Relaxed structures from a DFT study of MoO2I adsorbed on Mo(321)

They can include metastable forms and reference structures, such as a clean host or a free molecule. Learned potentials proposed many of the starting structures, and made any amorphous part.

A slab (IMo67O2), relaxed in rev-vdW-DF2 with the first 30 atoms held:
70
Lattice="9.9571 0 0 -1.9914 11.1768 0 0 0 22.5" pbc="T T F"
Mo 0 0 6
Mo 7.966 1.863 6
Mo 5.974 3.726 6
Mo 3.983 5.588 6
Mo 1.991 7.451 6
Mo 0 9.314 6
Mo 2.987 0.532 6.841
Mo 0.996 2.395 6.841
Mo 8.961 4.258 6.841
Mo 6.97 6.121 6.841
Mo 4.978 7.983 6.841
Mo 2.987 9.846 6.841
Mo 5.974 1.065 7.683
Mo 3.983 2.927 7.683
Mo 1.991 4.79 7.683
Mo 0 6.653 7.683
Mo 7.966 8.516 7.683
Mo 5.974 10.379 7.683
Mo 8.961 1.597 8.525
Mo 6.97 3.46 8.525
Mo 4.978 5.322 8.525
Mo 2.987 7.185 8.525
Mo 0.996 9.048 8.525
Mo -0.996 10.911 8.525
Mo 3.983 0.266 9.366
Mo 1.991 2.129 9.366
Mo 0 3.992 9.366
Mo 7.966 5.854 9.366
Mo 5.974 7.717 9.366
Mo 3.983 9.58 9.366
Mo 6.999 0.796 10.219
Mo 4.994 2.659 10.177
Mo 3.005 4.524 10.223
Mo 1.014 6.385 10.213
Mo -0.979 8.244 10.207
Mo 6.984 10.103 10.21
Mo 0.041 1.312 11.075
Mo 7.992 3.191 11.08
Mo 6.015 5.026 11.068
Mo 4.037 6.897 11.075
Mo 2.033 8.749 11.072
Mo 0.04 10.625 11.053
Mo 3.015 1.861 11.888
Mo 1.06 3.735 11.886
Mo -0.972 5.571 11.914
Mo 7.006 7.397 11.935
Mo 5.017 9.298 11.93
Mo 3.011 11.155 11.868
Mo 5.975 2.377 12.719
Mo 4.032 4.274 12.738
Mo 8.019 9.809 12.743
Mo 8.064 0.502 12.8
Mo 2.005 6.111 12.785
Mo 0.031 7.962 12.758
Mo 1.036 1.042 13.468
Mo 9.027 2.936 13.501
Mo 4.987 6.676 13.508
Mo 2.958 8.51 13.484
Mo 0.953 10.396 13.497
Mo 6.887 4.784 13.798
Mo 2.02 3.415 14.216
Mo 5.99 9.142 14.242
Mo 3.776 10.914 14.249
Mo 3.98 1.592 14.26
Mo -0.024 5.383 14.26
Mo 7.964 7.19 14.255
O 7.667 0.011 14.941
Mo 7.027 2.088 14.976
O 6.646 3.864 15.514
I 0.169 3.489 16.368

A slab (IMo67O2), relaxed in rev-vdW-DF2 with the first 30 atoms held:
70
Lattice="9.9571 0 0 -1.9914 11.1768 0 0 0 22.5" pbc="T T F"
Mo 0 0 6
Mo 7.966 1.863 6
Mo 5.974 3.726 6
Mo 3.983 5.588 6
Mo 1.991 7.451 6
Mo 0 9.314 6
Mo 2.987 0.532 6.841
Mo 0.996 2.395 6.841
Mo 8.961 4.258 6.841
Mo 6.97 6.121 6.841
Mo 4.978 7.983 6.841
Mo 2.987 9.846 6.841
Mo 5.974 1.065 7.683
Mo 3.983 2.927 7.683
Mo 1.991 4.79 7.683
Mo 0 6.653 7.683
Mo 7.966 8.516 7.683
Mo 5.974 10.379 7.683
Mo 8.961 1.597 8.525
Mo 6.97 3.46 8.525
Mo 4.978 5.322 8.525
Mo 2.987 7.185 8.525
Mo 0.996 9.048 8.525
Mo -0.996 10.911 8.525
Mo 3.983 0.266 9.366
Mo 1.991 2.129 9.366
Mo 0 3.992 9.366
Mo 7.966 5.854 9.366
Mo 5.974 7.717 9.366
Mo 3.983 9.58 9.366
Mo 7.003 0.791 10.23
Mo 5.002 2.659 10.195
Mo 3 4.522 10.203
Mo 1.008 6.368 10.194
Mo -0.997 8.256 10.198
Mo 6.997 10.113 10.229
Mo 0.05 1.286 11.103
Mo 8.021 3.165 11.069
Mo 6.008 5.021 11.057
Mo 4.01 6.906 11.053
Mo 2.047 8.766 11.056
Mo 0.041 10.619 11.077
Mo 3.03 1.847 11.914
Mo 1.024 3.724 11.896
Mo -0.992 5.56 11.931
Mo 6.97 7.432 11.861
Mo 5.018 9.303 11.927
Mo 3.051 11.174 11.877
Mo 3.998 4.246 12.738
Mo 2.01 6.095 12.747
Mo 0.037 7.922 12.668
Mo 8.003 0.54 12.787
Mo 6.008 2.367 12.772
Mo 7.94 9.771 12.916
Mo 8.965 2.961 13.515
Mo 6.905 4.73 13.465
Mo 4.936 6.666 13.471
Mo 2.975 8.471 13.528
Mo 1.035 10.429 13.501
Mo 0.992 1.196 13.565
Mo 4.01 1.672 14.239
Mo 1.978 3.473 14.24
Mo 3.923 10.905 14.214
Mo 0.011 5.379 14.314
Mo 7.742 7.042 14.339
Mo 5.934 8.958 14.296
O -0.781 10.614 14.587
Mo -0.439 8.633 14.985
O -0.622 6.729 15.68
I 2.252 9.35 16.183

A slab (IMo67O2), relaxed in rev-vdW-DF2 with the first 30 atoms held:
70
Lattice="9.9571 0 0 -1.9914 11.1768 0 0 0 22.5" pbc="T T F"
Mo 0 0 6
Mo 7.966 1.863 6
Mo 5.974 3.726 6
Mo 3.983 5.588 6
Mo 1.991 7.451 6
Mo 0 9.314 6
Mo 2.987 0.532 6.841
Mo 0.996 2.395 6.841
Mo 8.961 4.258 6.841
Mo 6.97 6.121 6.841
Mo 4.978 7.983 6.841
Mo 2.987 9.846 6.841
Mo 5.974 1.065 7.683
Mo 3.983 2.927 7.683
Mo 1.991 4.79 7.683
Mo 0 6.653 7.683
Mo 7.966 8.516 7.683
Mo 5.974 10.379 7.683
Mo 8.961 1.597 8.525
Mo 6.97 3.46 8.525
Mo 4.978 5.322 8.525
Mo 2.987 7.185 8.525
Mo 0.996 9.048 8.525
Mo -0.996 10.911 8.525
Mo 3.983 0.266 9.366
Mo 1.991 2.129 9.366
Mo 0 3.992 9.366
Mo 7.966 5.854 9.366
Mo 5.974 7.717 9.366
Mo 3.983 9.58 9.366
Mo 6.98 0.801 10.192
Mo 4.994 2.663 10.22
Mo 3.01 4.526 10.211
Mo 1.016 6.382 10.215
Mo -0.981 8.248 10.211
Mo 6.989 10.108 10.221
Mo 7.99 3.163 11.05
Mo 0.04 1.298 11.064
Mo 6.028 5.026 11.07
Mo 4.024 6.896 11.072
Mo 2.032 8.76 11.057
Mo 0.033 10.627 11.078
Mo 4.986 0.007 11.862
Mo 3.035 1.873 11.895
Mo 1.025 3.705 11.902
Mo -0.97 5.56 11.918
Mo 6.997 7.442 11.927
Mo 4.988 9.312 11.892
Mo 0.066 7.927 12.743
Mo 7.962 0.511 12.751
Mo 5.977 2.368 12.77
Mo 4.012 4.271 12.755
Mo 2.011 6.074 12.765
Mo 8.044 9.806 12.823
Mo 1.042 1.068 13.538
Mo 8.939 2.924 13.51
Mo 6.979 4.807 13.489
Mo 4.957 6.659 13.493
Mo 2.955 8.566 13.472
Mo 1.048 10.395 13.49
Mo 4.001 1.572 14.229
Mo 1.942 3.446 14.229
Mo -0.068 5.36 14.266
Mo 8.023 7.228 14.267
Mo 5.758 8.995 14.297
Mo 3.964 10.948 14.403
O 7.688 9.111 15.049
Mo 7.137 11.131 14.965
O 5.246 10.477 15.781
I -0.037 2.414 16.22

A slab (IMo67O2), relaxed in rev-vdW-DF2 with the first 30 atoms held:
70
Lattice="9.9571 0 0 -1.9914 11.1768 0 0 0 22.5" pbc="T T F"
Mo 0 0 6
Mo 7.966 1.863 6
Mo 5.974 3.726 6
Mo 3.983 5.588 6
Mo 1.991 7.451 6
Mo 0 9.314 6
Mo 2.987 0.532 6.841
Mo 0.996 2.395 6.841
Mo 8.961 4.258 6.841
Mo 6.97 6.121 6.841
Mo 4.978 7.983 6.841
Mo 2.987 9.846 6.841
Mo 5.974 1.065 7.683
Mo 3.983 2.927 7.683
Mo 1.991 4.79 7.683
Mo 0 6.653 7.683
Mo 7.966 8.516 7.683
Mo 5.974 10.379 7.683
Mo 8.961 1.597 8.525
Mo 6.97 3.46 8.525
Mo 4.978 5.322 8.525
Mo 2.987 7.185 8.525
Mo 0.996 9.048 8.525
Mo -0.996 10.911 8.525
Mo 3.983 0.266 9.366
Mo 1.991 2.129 9.366
Mo 0 3.992 9.366
Mo 7.966 5.854 9.366
Mo 5.974 7.717 9.366
Mo 3.983 9.58 9.366
Mo 6.992 0.795 10.223
Mo 4.997 2.646 10.192
Mo 3 4.526 10.207
Mo 1 6.39 10.194
Mo -0.975 8.25 10.222
Mo 6.991 10.109 10.217
Mo 4.011 6.903 11.035
Mo 0.036 1.299 11.064
Mo 7.994 3.182 11.068
Mo 6.011 5.045 11.082
Mo 2.039 8.75 11.075
Mo 0.052 10.62 11.07
Mo 0.965 3.727 11.848
Mo 3.021 1.841 11.911
Mo -0.979 5.591 11.877
Mo 7.009 7.443 11.908
Mo 5.016 9.277 11.928
Mo 3.014 11.162 11.93
Mo 4.002 4.239 12.659
Mo 7.977 0.516 12.769
Mo 5.985 2.397 12.77
Mo 1.989 6.092 12.762
Mo 0.021 7.966 12.762
Mo 7.995 9.849 12.775
Mo 0.969 1.014 13.473
Mo 8.969 2.979 13.479
Mo 7.019 4.76 13.528
Mo 2.972 8.533 13.515
Mo 1.001 10.413 13.495
Mo 4.881 6.627 13.562
Mo 1.919 3.33 14.206
Mo 7.938 7.192 14.203
Mo 5.932 9.085 14.246
Mo 3.965 10.899 14.241
Mo 4.025 1.724 14.323
Mo 0.179 5.445 14.445
Mo 3.002 5.365 15.233
O 3.443 3.382 15.558
O 1.338 5.971 15.924
I 5.918 5.671 16.049

A slab (IMo67O2), relaxed in rev-vdW-DF2 with the first 30 atoms held:
70
Lattice="9.9571 0 0 -1.9914 11.1768 0 0 0 22.5" pbc="T T F"
Mo 0 0 6
Mo 7.966 1.863 6
Mo 5.974 3.726 6
Mo 3.983 5.588 6
Mo 1.991 7.451 6
Mo 0 9.314 6
Mo 2.987 0.532 6.841
Mo 0.996 2.395 6.841
Mo 8.961 4.258 6.841
Mo 6.97 6.121 6.841
Mo 4.978 7.983 6.841
Mo 2.987 9.846 6.841
Mo 5.974 1.065 7.683
Mo 3.983 2.927 7.683
Mo 1.991 4.79 7.683
Mo 0 6.653 7.683
Mo 7.966 8.516 7.683
Mo 5.974 10.379 7.683
Mo 8.961 1.597 8.525
Mo 6.97 3.46 8.525
Mo 4.978 5.322 8.525
Mo 2.987 7.185 8.525
Mo 0.996 9.048 8.525
Mo -0.996 10.911 8.525
Mo 3.983 0.266 9.366
Mo 1.991 2.129 9.366
Mo 0 3.992 9.366
Mo 7.966 5.854 9.366
Mo 5.974 7.717 9.366
Mo 3.983 9.58 9.366
Mo 6.979 0.796 10.185
Mo 5 2.668 10.225
Mo 3.01 4.526 10.211
Mo 1.014 6.383 10.216
Mo -0.98 8.247 10.209
Mo 6.989 10.113 10.221
Mo 0.032 1.307 11.055
Mo 8.003 3.153 11.07
Mo 6.028 5.031 11.076
Mo 4.029 6.893 11.071
Mo 2.031 8.762 11.061
Mo 0.035 10.62 11.068
Mo 4.988 0.009 11.867
Mo 3.031 1.858 11.885
Mo 1.03 3.704 11.916
Mo -0.971 5.554 11.922
Mo 7.003 7.446 11.929
Mo 4.986 9.313 11.89
Mo 0.054 7.94 12.749
Mo 7.96 0.511 12.765
Mo 5.986 2.373 12.75
Mo 3.984 4.258 12.768
Mo 2.009 6.094 12.763
Mo 8.06 9.814 12.811
Mo 1.028 1.093 13.518
Mo 6.966 4.817 13.488
Mo 4.956 6.658 13.488
Mo 2.951 8.559 13.469
Mo 1.031 10.405 13.487
Mo 8.962 2.913 13.584
Mo 3.978 1.569 14.227
Mo 1.988 3.441 14.242
Mo -0.034 5.322 14.236
Mo 8 7.266 14.257
Mo 5.787 9.037 14.276
Mo 3.923 10.947 14.399
O 7.718 9.288 14.943
Mo 9.002 0.114 15.023
O 5.208 10.388 15.774
I 8.342 2.49 16.296

A slab (IMo67O2), relaxed in rev-vdW-DF2 with the first 30 atoms held:
70
Lattice="9.9571 0 0 -1.9914 11.1768 0 0 0 22.5" pbc="T T F"
Mo 0 0 6
Mo 7.966 1.863 6
Mo 5.974 3.726 6
Mo 3.983 5.588 6
Mo 1.991 7.451 6
Mo 0 9.314 6
Mo 2.987 0.532 6.841
Mo 0.996 2.395 6.841
Mo 8.961 4.258 6.841
Mo 6.97 6.121 6.841
Mo 4.978 7.983 6.841
Mo 2.987 9.846 6.841
Mo 5.974 1.065 7.683
Mo 3.983 2.927 7.683
Mo 1.991 4.79 7.683
Mo 0 6.653 7.683
Mo 7.966 8.516 7.683
Mo 5.974 10.379 7.683
Mo 8.961 1.597 8.525
Mo 6.97 3.46 8.525
Mo 4.978 5.322 8.525
Mo 2.987 7.185 8.525
Mo 0.996 9.048 8.525
Mo -0.996 10.911 8.525
Mo 3.983 0.266 9.366
Mo 1.991 2.129 9.366
Mo 0 3.992 9.366
Mo 7.966 5.854 9.366
Mo 5.974 7.717 9.366
Mo 3.983 9.58 9.366
Mo 6.991 0.805 10.214
Mo 4.992 2.664 10.209
Mo 3.004 4.527 10.209
Mo 1.011 6.389 10.215
Mo -0.974 8.245 10.222
Mo 6.982 10.104 10.191
Mo 0.031 1.291 11.07
Mo 8.005 3.161 11.052
Mo 6.006 5.03 11.069
Mo 4.017 6.913 11.084
Mo 2.04 8.764 11.078
Mo 0.048 10.62 11.068
Mo 3.014 1.883 11.898
Mo 1.004 3.69 11.886
Mo -0.969 5.567 11.908
Mo 6.994 7.443 11.911
Mo 5.009 9.315 11.871
Mo 3.048 11.169 11.893
Mo 2.032 6.03 12.745
Mo 7.971 0.5 12.77
Mo 6.002 2.399 12.762
Mo 3.982 4.231 12.77
Mo 0.057 7.894 12.825
Mo 7.985 9.825 12.758
Mo 8.925 2.956 13.468
Mo 6.908 4.78 13.495
Mo 4.935 6.71 13.481
Mo 1.071 10.535 13.484
Mo 0.972 1.049 13.569
Mo 2.933 8.492 13.577
Mo 4.025 10.877 14.227
Mo 3.97 1.588 14.254
Mo 1.906 3.477 14.257
Mo -0.065 5.26 14.253
Mo 7.891 7.091 14.288
Mo 5.901 9.055 14.366
O 1.057 8.786 14.562
Mo -0.931 9.291 14.947
O 7.311 8.632 15.73
I 2.004 1.657 16.395
